Relaxed point defects in LuTaO4 (P2/c)

Each is one defect in a periodic cell, named by the atoms that it adds and removes. Nearby atoms may have rearranged, and its site needn't be the most stable one. Unless it was free, the lattice is the bulk crystal's, which may come from another functional.

Ta in place of one O atom (Lu16O63Ta17, charge -2, atomic moments summing to 0.8 μB), loosely relaxed in r2SCAN:
96
Lattice="0 10.8529 0 -10.1082 5.4265 0.0358 -1.0641 5.4265 10.4102" pbc="T T T"
O -3.768 2.355 0.066
O -3.692 7.759 0.061
O -6.224 8.428 0.088
O -6.39 13.864 0.063
O -3.846 4.995 0.538
O -3.832 10.422 0.484
O -8.848 10.582 0.552
O -8.958 15.762 0.642
Ta -7.988 8.901 1.007
Ta -2.644 3.78 1.278
Lu -5.236 6.68 1.328
Ta -2.688 9.204 1.317
Lu -5.339 11.943 1.309
Ta -7.68 14.616 1.348
Lu -10.168 12.123 1.419
Lu -10.165 6.541 1.67
O -1.41 4.931 2.087
O -6.608 10.363 2.06
O -6.529 4.965 2.184
O -1.477 10.331 2.185
O -1.648 2.314 2.542
O -1.626 7.731 2.593
O -3.97 8.498 2.65
O -9.019 13.839 2.601
O -6.649 7.755 2.67
O -9.055 8.35 2.659
O -6.628 13.215 2.665
O -3.914 13.996 2.688
O -4.141 5.87 3.127
O -4.166 11.299 3.085
O -9.207 11.272 3.216
O -9.075 16.57 3.306
Lu -5.592 9.591 3.757
Ta -2.941 7.052 3.914
Lu -10.471 9.561 3.915
Ta -7.948 12.467 3.925
Ta -2.975 12.497 3.867
Ta -7.922 7.07 3.956
Lu -10.492 14.933 3.986
Lu -5.449 15.01 3.953
O -1.742 11.295 4.637
O -1.741 5.821 4.687
O -6.71 5.864 4.744
O -6.811 11.25 4.773
O -1.88 8.479 5.202
O -9.295 13.199 5.183
O -4.218 13.171 5.24
O -6.942 13.881 5.227
O -1.847 13.897 5.189
O -4.2 7.7 5.273
O -9.259 7.786 5.258
O -6.895 8.472 5.259
O -4.422 10.349 5.669
O -9.436 10.396 5.741
O -4.348 15.799 5.732
O -9.508 15.787 5.773
Lu -0.692 12.113 6.384
Lu -5.714 6.663 6.524
Ta -8.2 9.237 6.538
Ta -3.224 9.186 6.494
Lu -10.736 12.062 6.47
Lu -5.71 12.096 6.505
Ta -3.122 14.627 6.518
Ta -8.276 14.595 6.57
O -1.935 4.947 7.34
O -2.035 10.42 7.252
O -7.07 15.882 7.272
O -7.063 10.475 7.362
O -2.257 7.615 7.7
O -7.142 7.847 7.849
O -2.103 13.176 7.794
O -7.038 13.35 7.812
O -9.665 13.802 7.775
O -4.43 13.984 7.848
O -4.516 8.534 7.859
O -9.481 19.458 7.869
O -9.617 16.854 8.172
O -4.651 11.332 8.321
O -4.661 16.704 8.311
O -9.746 11.355 8.446
Ta -3.567 7.112 9.148
Ta -3.496 12.583 9.117
Lu -6.02 15.033 9.072
Ta -8.474 17.993 9.115
Lu -5.994 9.637 9.172
Ta -8.313 12.586 9.184
Lu -11.004 15.564 9.179
Lu -10.98 20.456 9.19
Ta -10.85 12.919 9.39
O -7.316 16.706 9.829
O -2.193 6.045 10.043
O -7.319 11.17 10.026
O -2.317 11.477 10.038
O -2.52 8.711 10.155
O -2.474 14.082 10.348
O -9.856 18.68 10.369

Ta in place of one Lu atom (Lu15O64Ta17, charge +1, atomic moments summing to 0.8 μB), loosely relaxed in r2SCAN:
96
Lattice="0 10.8529 0 -10.1082 5.4265 0.0358 -1.0641 5.4265 10.4102" pbc="T T T"
O -6.406 13.935 0.034
O -1.271 3.026 0.075
O -8.818 7.664 0.087
O -3.836 4.983 0.515
O -8.917 10.4 0.497
O -3.827 10.435 0.496
O -8.982 15.881 0.637
Ta -2.635 3.784 1.307
Ta -10.233 6.668 1.342
Lu -5.184 6.68 1.33
Lu -0.132 6.676 1.3
Ta -7.739 9.21 1.326
Ta -2.652 9.218 1.301
Lu -5.186 12.106 1.307
Ta -7.72 14.642 1.336
O -1.389 10.451 2.004
O -6.55 5.01 2.142
O -1.457 4.973 2.138
O -6.537 10.408 2.119
O -1.554 2.237 2.548
O -9.111 8.437 2.549
O -6.697 7.799 2.629
O -1.602 7.816 2.625
O -3.967 8.507 2.604
O -6.653 13.237 2.631
O -9.015 13.925 2.639
O -3.895 13.949 2.639
O -4.129 5.883 3.118
O -9.147 11.28 3.112
O -4.115 11.296 3.099
O -9.315 16.784 3.079
Ta -8.004 7.062 3.906
Ta -2.924 7.075 3.919
Lu -5.457 9.6 3.917
Lu -0.411 9.587 3.899
Ta -7.975 12.499 3.932
Ta -2.908 12.484 3.899
Lu -5.449 15.019 3.921
Lu -10.488 9.603 3.96
O -6.832 5.859 4.714
O -1.736 5.867 4.718
O -6.781 11.297 4.723
O -1.734 11.269 4.7
O -9.302 7.794 5.195
O -4.242 7.774 5.216
O -6.95 8.483 5.207
O -1.882 8.489 5.229
O -9.291 13.195 5.231
O -4.231 13.197 5.199
O -6.93 13.919 5.243
O -1.873 13.915 5.199
O -9.431 10.415 5.738
O -4.395 10.399 5.716
O -9.427 15.83 5.71
O -4.393 15.827 5.716
Lu -5.718 6.664 6.523
Lu -0.668 6.674 6.515
Ta -8.235 9.205 6.527
Ta -3.203 9.205 6.519
Lu -5.718 12.111 6.523
Ta -8.246 14.625 6.538
Ta -3.19 14.625 6.508
Lu -10.769 17.528 6.529
O -2.011 4.978 7.339
O -7.045 10.4 7.33
O -2.007 10.416 7.307
O -7.044 15.827 7.33
O -7.197 7.774 7.828
O -2.136 7.791 7.845
O -4.486 8.486 7.841
O -7.209 13.196 7.843
O -2.15 13.194 7.811
O -9.564 13.915 7.847
O -4.508 13.921 7.803
O -9.556 19.345 7.817
O -9.705 11.27 8.348
O -4.657 11.298 8.323
O -9.702 16.722 8.327
O -4.604 16.712 8.332
Ta -3.432 7.064 9.139
Lu -5.98 9.601 9.129
Lu -0.952 9.605 9.084
Ta -8.529 12.484 9.145
Ta -3.464 12.502 9.113
Lu -5.987 15.022 9.126
Ta -8.515 17.93 9.127
Lu -11.028 20.444 9.15
O -7.322 11.298 9.949
O -2.288 11.286 9.932
O -7.309 16.738 9.927
O -2.127 5.939 9.979
O -4.743 7.797 10.414
O -4.786 13.238 10.414
O -2.424 13.93 10.406
O -7.544 13.953 10.403
O -9.838 18.673 10.419

Ta in place of one Lu atom (Lu31O128Ta33, charge +2), relaxed in r2SCAN:
192
Lattice="-9.044 0 -10.3744 10.1082 -10.8529 -0.0358 -10.1082 -10.8529 0.0358" pbc="T T T"
O -2.632 -13.899 -10.396
O -10.389 -13.207 -10.352
O -5.332 -13.209 -10.373
O -10.407 -7.78 -10.363
O -5.32 -7.795 -10.363
O -10.311 -18.651 -10.336
O -15.45 -13.2 -10.329
O -7.768 -19.567 -10.209
O -7.868 -16.76 -9.927
O -12.874 -16.716 -9.873
O -12.9 -11.282 -9.852
O -7.838 -11.284 -9.9
O -2.742 -11.262 -9.924
O -12.906 -5.859 -9.869
O -7.831 -5.856 -9.885
O -18.069 -11.276 -9.736
Ta -6.689 -17.904 -9.057
Lu -9.175 -15.013 -9.073
Lu -4.132 -15.012 -9.103
Ta -11.698 -12.486 -9.062
Ta -6.656 -12.487 -9.089
Ta -1.594 -12.496 -9.118
Lu -9.177 -9.592 -9.074
Lu -4.137 -9.597 -9.117
Ta 0.936 -9.643 -9.104
Ta -11.713 -7.06 -9.069
Ta -6.64 -7.06 -9.082
Ta -1.559 -7.05 -9.13
Lu -9.175 -4.169 -9.074
Lu -4.115 -4.159 -9.084
Ta -6.649 -1.644 -9.066
Lu -14.217 -9.595 -9.035
O -0.283 -11.278 -8.411
O -5.482 -16.717 -8.277
O -10.516 -11.283 -8.25
O -5.455 -11.283 -8.298
O -10.522 -5.856 -8.266
O -5.447 -5.859 -8.281
O -10.483 -16.762 -8.225
O -15.612 -11.26 -8.223
O -0.484 -8.719 -7.986
O -5.631 -19.323 -7.755
O -8.056 -18.669 -7.83
O -10.657 -13.924 -7.755
O -5.592 -13.904 -7.763
O -0.535 -13.879 -7.788
O -13.019 -13.207 -7.775
O -7.965 -13.211 -7.799
O -2.902 -13.197 -7.818
O -5.563 -8.476 -7.751
O -13.033 -7.794 -7.787
O -7.946 -7.781 -7.787
O -2.784 -7.768 -7.778
O -5.612 -3.045 -7.788
O -7.955 -2.345 -7.77
O -10.657 -8.485 -7.745
O 1.897 -10.308 -7.468
O -8.07 -15.851 -7.309
O -3.059 -15.831 -7.312
O -13.171 -10.41 -7.251
O -8.102 -10.402 -7.277
O -3.039 -10.427 -7.331
O -8.109 -4.979 -7.282
O -3.044 -4.98 -7.299
Ta -6.919 -20.047 -6.474
Lu -4.384 -17.526 -6.495
Ta -11.97 -14.63 -6.453
Ta -6.905 -14.629 -6.479
Ta -1.864 -14.633 -6.509
Lu -14.487 -12.119 -6.453
Lu -9.435 -12.105 -6.465
Lu -4.401 -12.115 -6.497
Lu 0.651 -12.135 -6.515
Ta -11.965 -9.21 -6.456
Ta -6.907 -9.201 -6.473
Ta -1.862 -9.231 -6.526
Lu -9.442 -6.682 -6.473
Lu -4.383 -6.688 -6.492
Ta -6.915 -3.785 -6.475
Lu -9.403 -17.489 -6.426
O -5.722 -15.837 -5.676
O -0.672 -15.834 -5.711
O -5.726 -10.417 -5.68
O -0.649 -10.422 -5.742
O 4.338 -10.422 -5.722
O -5.711 -4.982 -5.69
O -0.655 -4.964 -5.687
O -10.794 -10.415 -5.631
O -0.817 -7.784 -5.269
O -3.182 -19.343 -5.205
O -5.888 -18.649 -5.195
O -8.23 -13.912 -5.2
O -3.169 -13.924 -5.214
O 1.878 -13.917 -5.228
O -5.86 -13.214 -5.16
O -0.81 -13.212 -5.189
O -8.226 -8.506 -5.163
O -3.165 -8.529 -5.225
O 1.863 -8.469 -5.25
O -3.178 -3.057 -5.203
O -5.866 -2.358 -5.171
O -10.921 -13.189 -5.135
O -10.921 -7.785 -5.143
O -5.865 -7.786 -5.149
O 1.78 -11.264 -4.796
O -8.349 -16.691 -4.665
O -3.329 -16.723 -4.7
O -13.442 -11.289 -4.657
O -8.384 -11.292 -4.659
O -3.315 -11.295 -4.713
O -8.38 -5.883 -4.667
O -3.313 -5.878 -4.702
Ta -2.134 -17.916 -3.906
Lu -4.653 -15.009 -3.886
Lu 0.394 -15.002 -3.919
Ta -7.179 -12.494 -3.875
Ta -2.132 -12.493 -3.901
Ta 2.929 -12.478 -3.926
Lu -9.71 -9.605 -3.854
Lu -4.656 -9.599 -3.886
Lu 0.401 -9.605 -3.923
Lu 5.456 -9.606 -3.921
Ta -7.193 -7.082 -3.855
Ta -2.116 -7.084 -3.922
Ta 2.934 -7.062 -3.905
Lu -4.653 -4.17 -3.888
Lu 0.404 -4.152 -3.893
Ta -2.128 -1.626 -3.885
O -5.98 -16.722 -3.076
O -0.961 -16.69 -3.112
O -5.996 -11.295 -3.063
O -0.926 -11.291 -3.119
O 4.135 -11.289 -3.118
O -5.995 -5.875 -3.076
O -0.929 -5.883 -3.109
O -11.087 -11.266 -2.979
O -1.065 -19.324 -2.566
O -3.422 -18.649 -2.58
O -6.139 -13.923 -2.559
O -1.078 -13.909 -2.576
O 3.98 -13.91 -2.607
O -8.5 -13.212 -2.585
O -3.45 -13.214 -2.615
O 1.614 -13.187 -2.641
O -1.082 -8.506 -2.613
O 3.982 -8.491 -2.607
O -3.443 -7.786 -2.627
O 1.614 -7.785 -2.632
O -1.079 -3.064 -2.583
O -3.442 -2.357 -2.604
O -6.142 -8.523 -2.547
O -8.492 -7.781 -2.509
O -3.585 -15.837 -2.097
O 1.456 -15.815 -2.126
O -3.583 -10.418 -2.095
O 1.484 -10.415 -2.145
O 6.572 -10.42 -2.121
O -3.595 -4.982 -2.088
O 1.472 -4.982 -2.101
O -8.659 -10.422 -2.036
Lu 0.094 -17.486 -1.35
Ta -2.387 -20.043 -1.298
Lu -4.926 -17.526 -1.283
Ta -7.446 -14.633 -1.266
Ta -2.402 -14.626 -1.295
Ta 2.663 -14.629 -1.323
Lu -9.96 -12.132 -1.258
Lu -4.911 -12.114 -1.279
Lu 0.125 -12.105 -1.313
Lu 5.18 -12.118 -1.322
Ta -2.401 -9.201 -1.303
Ta 2.655 -9.211 -1.32
Lu -4.924 -6.687 -1.289
Lu 0.133 -6.682 -1.304
Ta -2.393 -3.785 -1.299
Ta -7.449 -9.229 -1.249
O -1.235 -15.844 -0.465
O 3.843 -15.835 -0.513
O -1.207 -10.402 -0.498
O 3.861 -10.411 -0.525
O -1.198 -4.978 -0.493
O 3.858 -4.979 -0.501
O -6.273 -10.428 -0.443
O 9.011 -10.298 -0.371
O 6.428 -8.472 -0.053
O -3.718 -13.904 -0.011
O 1.349 -13.924 -0.021
O -3.745 -8.478 -0.024
O 1.348 -8.486 -0.03
O -6.521 -7.77 0.009
O 1.335 -3.024 -0.023
O -1.354 -2.343 -0.006

Lu in place of one Ta atom (Lu33O128Ta31, charge -2), relaxed in r2SCAN:
192
Lattice="-9.044 0 -10.3744 10.1082 -10.8529 -0.0358 -10.1082 -10.8529 0.0358" pbc="T T T"
O -10.373 -7.781 -10.356
O -5.336 -7.788 -10.363
O -10.374 -2.342 -10.361
O -15.449 -13.226 -10.319
O -5.333 -13.239 -10.323
O -12.71 -8.512 -10.345
O -7.911 -16.48 -10.078
O -12.911 -11.278 -9.869
O -7.831 -11.253 -9.888
O -2.786 -11.287 -9.896
O -12.887 -5.873 -9.873
O -7.835 -5.857 -9.897
O -12.927 -16.721 -9.849
O -17.949 -11.279 -9.849
Lu -6.648 -17.8 -9.083
Lu -9.169 -15.027 -9.123
Ta -11.726 -12.479 -9.061
Ta -6.651 -12.471 -9.082
Ta -1.575 -12.478 -9.103
Lu -14.285 -9.559 -9.08
Lu -9.181 -9.585 -9.074
Lu -4.12 -9.585 -9.089
Lu 0.986 -9.556 -9.085
Ta -11.697 -7.064 -9.058
Ta -6.651 -7.06 -9.083
Ta -1.604 -7.064 -9.105
Lu -9.169 -4.156 -9.078
Lu -4.134 -4.158 -9.086
Ta -6.651 -1.623 -9.082
Lu -4.133 -15.028 -9.04
O -10.523 -16.726 -8.255
O -10.515 -11.288 -8.268
O -5.47 -11.253 -8.275
O -0.39 -11.277 -8.296
O -10.483 -5.867 -8.279
O -5.468 -5.857 -8.268
O -15.568 -11.28 -8.244
O -5.389 -16.481 -8.084
O -10.669 -13.907 -7.751
O -0.521 -13.903 -7.794
O -13.036 -13.195 -7.768
O -7.968 -13.239 -7.84
O -2.881 -13.192 -7.796
O -5.602 -8.485 -7.772
O -0.59 -8.512 -7.818
O -7.965 -7.788 -7.801
O -2.928 -7.781 -7.808
O -7.961 -2.372 -7.81
O -5.531 -19.326 -7.669
O -8.054 -18.757 -7.725
O -5.565 -13.82 -7.71
O -10.641 -8.494 -7.748
O -12.991 -7.763 -7.75
O -5.597 -3.051 -7.75
O -8.094 -15.879 -7.321
O -2.958 -15.845 -7.301
O 2.047 -10.471 -7.311
O -13.166 -10.401 -7.272
O -8.103 -10.423 -7.293
O -3.059 -10.411 -7.3
O -8.088 -4.991 -7.301
O -3.061 -4.977 -7.299
Ta -6.918 -20.033 -6.493
Lu -9.426 -17.564 -6.49
Lu -4.405 -17.518 -6.507
Ta -6.867 -14.702 -6.519
Ta -11.969 -14.634 -6.462
Ta -1.834 -14.614 -6.496
Lu -9.433 -12.134 -6.494
Lu -4.399 -12.112 -6.496
Lu 0.69 -12.1 -6.516
Ta -11.971 -9.214 -6.461
Ta -6.915 -9.216 -6.489
Ta -1.867 -9.213 -6.5
Lu -9.448 -6.69 -6.479
Lu -4.388 -6.682 -6.487
Ta -6.91 -3.793 -6.478
Lu -14.519 -12.086 -6.441
O -0.637 -15.823 -5.708
O -10.768 -10.415 -5.666
O -5.727 -10.414 -5.676
O -0.66 -10.405 -5.701
O 4.367 -10.428 -5.693
O -5.721 -4.991 -5.667
O -0.679 -4.985 -5.695
O -5.773 -15.856 -5.555
O -3.153 -19.381 -5.172
O -8.197 -13.957 -5.241
O -3.162 -13.925 -5.197
O 1.877 -13.917 -5.244
O -5.845 -13.227 -5.155
O -0.797 -13.192 -5.178
O -8.232 -8.505 -5.205
O -3.182 -8.491 -5.206
O 1.899 -8.521 -5.17
O -10.916 -7.771 -5.161
O -5.872 -7.783 -5.187
O -0.815 -7.786 -5.193
O -3.169 -3.073 -5.194
O -5.854 -18.643 -5.127
O -10.91 -13.21 -5.15
O -5.859 -2.382 -5.133
O -8.389 -16.741 -4.684
O -3.319 -16.723 -4.69
O -13.429 -11.3 -4.659
O -8.366 -11.318 -4.706
O -3.312 -11.285 -4.705
O 1.722 -11.313 -4.694
O -8.352 -5.866 -4.726
O -3.323 -5.867 -4.691
Ta -2.128 -17.93 -3.894
Lu -4.653 -15.014 -3.87
Lu 0.394 -15.013 -3.921
Ta -7.173 -12.511 -3.896
Ta -2.128 -12.49 -3.894
Ta 2.915 -12.511 -3.894
Lu -9.694 -9.6 -3.86
Lu -4.662 -9.599 -3.886
Lu 0.405 -9.597 -3.903
Lu 5.437 -9.601 -3.928
Ta -7.184 -7.067 -3.889
Ta -2.13 -7.069 -3.895
Ta 2.927 -7.067 -3.901
Lu -4.67 -4.166 -3.864
Lu 0.411 -4.167 -3.927
Ta -2.129 -1.65 -3.895
O -0.938 -16.722 -3.099
O -11.045 -11.3 -3.059
O -5.979 -11.313 -3.096
O -0.946 -11.285 -3.085
O 4.108 -11.318 -3.083
O -5.977 -5.888 -3.069
O -0.936 -5.867 -3.099
O -6.013 -16.72 -3.027
O -1.103 -19.38 -2.616
O -3.449 -18.624 -2.592
O -1.095 -13.925 -2.592
O -8.507 -13.235 -2.62
O -3.46 -13.193 -2.612
O 1.587 -13.227 -2.634
O -6.156 -8.523 -2.621
O -1.075 -8.49 -2.584
O 3.975 -8.505 -2.584
O -8.51 -7.789 -2.626
O -3.443 -7.786 -2.597
O 1.615 -7.783 -2.603
O -1.089 -3.073 -2.596
O -3.457 -2.357 -2.604
O 3.94 -13.957 -2.548
O -6.135 -13.918 -2.546
O 1.515 -15.856 -2.235
O -3.621 -15.823 -2.082
O -8.624 -10.428 -2.096
O -3.596 -10.406 -2.088
O 1.47 -10.414 -2.114
O 6.512 -10.415 -2.122
O -3.579 -4.985 -2.095
O 1.462 -4.991 -2.123
Ta -2.393 -20.067 -1.293
Lu -4.917 -17.544 -1.274
Lu 0.15 -17.516 -1.281
Ta 2.61 -14.703 -1.27
Ta -7.456 -14.647 -1.276
Ta -2.423 -14.615 -1.294
Lu -9.955 -12.086 -1.277
Lu -4.947 -12.102 -1.275
Lu 0.144 -12.112 -1.294
Lu 5.175 -12.133 -1.295
Ta -7.446 -9.181 -1.261
Ta -2.39 -9.214 -1.289
Ta 2.658 -9.216 -1.301
Lu -4.938 -6.711 -1.264
Lu 0.129 -6.682 -1.305
Ta -2.398 -3.78 -1.292
O 3.835 -15.88 -0.468
O -1.299 -15.845 -0.488
O -6.305 -10.472 -0.478
O -1.198 -10.411 -0.489
O 3.845 -10.422 -0.496
O 8.91 -10.4 -0.517
O -1.198 -4.976 -0.49
O 3.83 -4.991 -0.488
O 1.276 -19.324 -0.122
O 1.308 -13.82 -0.079
O -1.373 -18.615 -0.003
O -3.736 -13.905 0.005
O 6.411 -13.907 -0.038
O -1.376 -13.192 0.006
O 1.344 -8.484 -0.018
O 6.384 -8.494 -0.041
O -6.309 -7.906 -0.03
O 1.339 -3.051 -0.039
